Relaxed structures: P63/mmc Ru(10-10) on P4/nmm BiOCl(001)

4 cells of Ru(10-10) on 3 of BiOCl(001), with [1-210] along [110]; the film is strained by +2.0% and −3.2% in the plane and +0.5% along its normal. The learned potential PET-MAD placed the film on the substrate, for up to three pairs of terminations. DFT then relaxed up to 6 Å on each side of the interface, with the rest of the substrate held and the rest of the film rigid, and the same atoms of each slab alone.

The interface (Bi18Cl18O18Ru40), relaxed in r2SCAN+rVV10:
94
Lattice="3.8929 3.8929 0 -7.7858 3.8929 0 0 0 46.08" pbc="T T F"
Cl -5.84 3.897 7.002
Cl -1.947 3.897 7.002
Cl 1.946 3.897 7.002
Bi -0.005 1.946 8.378
Bi -3.898 5.839 8.378
Bi -0.005 5.839 8.378
O -0.001 0.004 9.632
O -1.948 1.949 9.63
O 1.945 1.949 9.63
O -3.894 3.897 9.632
O -0.001 3.897 9.632
O -1.948 5.842 9.63
Bi -5.841 3.897 10.88
Bi -1.949 3.898 10.88
Bi 1.944 3.898 10.88
Cl -3.893 1.946 12.22
Cl 0 1.947 12.22
Cl -3.893 5.839 12.22
Cl -5.839 3.893 14.395
Cl -1.947 3.893 14.395
Cl 1.947 3.893 14.395
Bi -3.893 1.946 15.725
Bi 0 1.947 15.725
Bi -3.893 5.839 15.725
O 0 0 16.983
O -1.947 1.946 16.983
O 1.947 1.947 16.983
O -3.893 3.893 16.983
O 0 3.893 16.983
O -1.947 5.839 16.983
Bi -5.839 3.893 18.241
Bi -1.947 3.893 18.241
Bi 1.947 3.893 18.241
Cl -3.893 1.946 19.572
Cl 0 1.947 19.572
Cl -3.893 5.839 19.572
Cl -5.839 3.893 21.747
Cl -1.947 3.893 21.747
Cl 1.947 3.893 21.747
Bi -3.896 1.95 23.051
Bi 0.002 1.945 23.051
Bi -3.893 5.84 23.069
O 0.006 0.01 24.323
O -1.947 1.948 24.301
O 1.938 1.941 24.323
O -3.9 3.885 24.323
O 0 3.894 24.301
O -1.938 5.847 24.322
Bi -5.84 3.894 25.548
Bi -1.931 3.879 25.556
Bi 1.93 3.91 25.556
Cl -3.893 5.841 26.799
Cl -0.101 2.048 26.905
Cl 0.099 5.744 26.903
Ru -0.922 2.871 29.135
Ru 0.918 4.93 29.135
Ru -5.842 3.901 29.226
Ru -3.895 5.847 29.186
Ru -0.522 0.464 29.931
Ru 1.485 2.473 29.935
Ru -3.375 3.444 29.93
Ru -1.49 5.329 29.935
Ru -1.949 1.955 31.456
Ru -0.002 3.901 31.456
Ru -4.885 4.856 31.478
Ru -2.905 6.838 31.478
Ru 0.477 1.476 32.216
Ru -4.375 2.433 32.216
Ru 2.43 3.412 32.21
Ru -2.435 4.39 32.21
Ru -0.978 2.929 33.805
Ru -5.841 3.901 33.814
Ru 0.974 4.873 33.805
Ru -3.895 5.848 33.808
Ru -0.489 0.495 34.58
Ru 1.458 2.442 34.58
Ru -3.409 3.415 34.58
Ru -1.462 5.361 34.58
Ru -1.949 1.954 36.165
Ru -0.002 3.9 36.165
Ru -4.869 4.874 36.165
Ru -2.922 6.82 36.165
Ru 0.485 1.466 36.935
Ru -4.381 2.439 36.935
Ru 2.431 3.413 36.935
Ru -2.435 4.386 36.935
Ru -0.974 2.926 38.474
Ru -5.84 3.9 38.474
Ru 0.972 4.873 38.474
Ru -3.894 5.846 38.474
Ru -0.488 0.496 39.154
Ru 1.459 2.442 39.154
Ru -3.407 3.416 39.154
Ru -1.461 5.362 39.154

The strained slab of P63/mmc Ru(10-10) alone (Ru40), relaxed in r2SCAN+rVV10:
40
Lattice="3.8929 3.8929 0 -7.7858 3.8929 0 0 0 23.04" pbc="T T F"
Ru -0.975 2.93 6.504
Ru -5.841 3.903 6.504
Ru 0.971 4.877 6.504
Ru -3.895 5.85 6.504
Ru -0.488 0.496 7.247
Ru 1.458 2.443 7.247
Ru -3.408 3.416 7.247
Ru -1.462 5.363 7.247
Ru -1.948 1.956 8.779
Ru -0.002 3.903 8.779
Ru -4.868 4.876 8.779
Ru -2.921 6.822 8.779
Ru 0.485 1.47 9.547
Ru -4.381 2.443 9.547
Ru 2.431 3.416 9.547
Ru -2.435 4.389 9.547
Ru -0.975 2.93 11.134
Ru -5.841 3.903 11.134
Ru 0.972 4.876 11.134
Ru -3.895 5.85 11.134
Ru -0.488 0.497 11.9
Ru 1.458 2.443 11.9
Ru -3.408 3.417 11.9
Ru -1.462 5.363 11.9
Ru -1.948 1.956 13.485
Ru -0.002 3.902 13.485
Ru -4.868 4.875 13.485
Ru -2.922 6.822 13.485
Ru 0.485 1.468 14.255
Ru -4.381 2.441 14.255
Ru 2.432 3.415 14.255
Ru -2.434 4.388 14.255
Ru -0.974 2.928 15.794
Ru -5.84 3.902 15.794
Ru 0.973 4.875 15.794
Ru -3.893 5.848 15.794
Ru -0.487 0.498 16.474
Ru 1.46 2.444 16.474
Ru -3.407 3.418 16.474
Ru -1.46 5.364 16.474
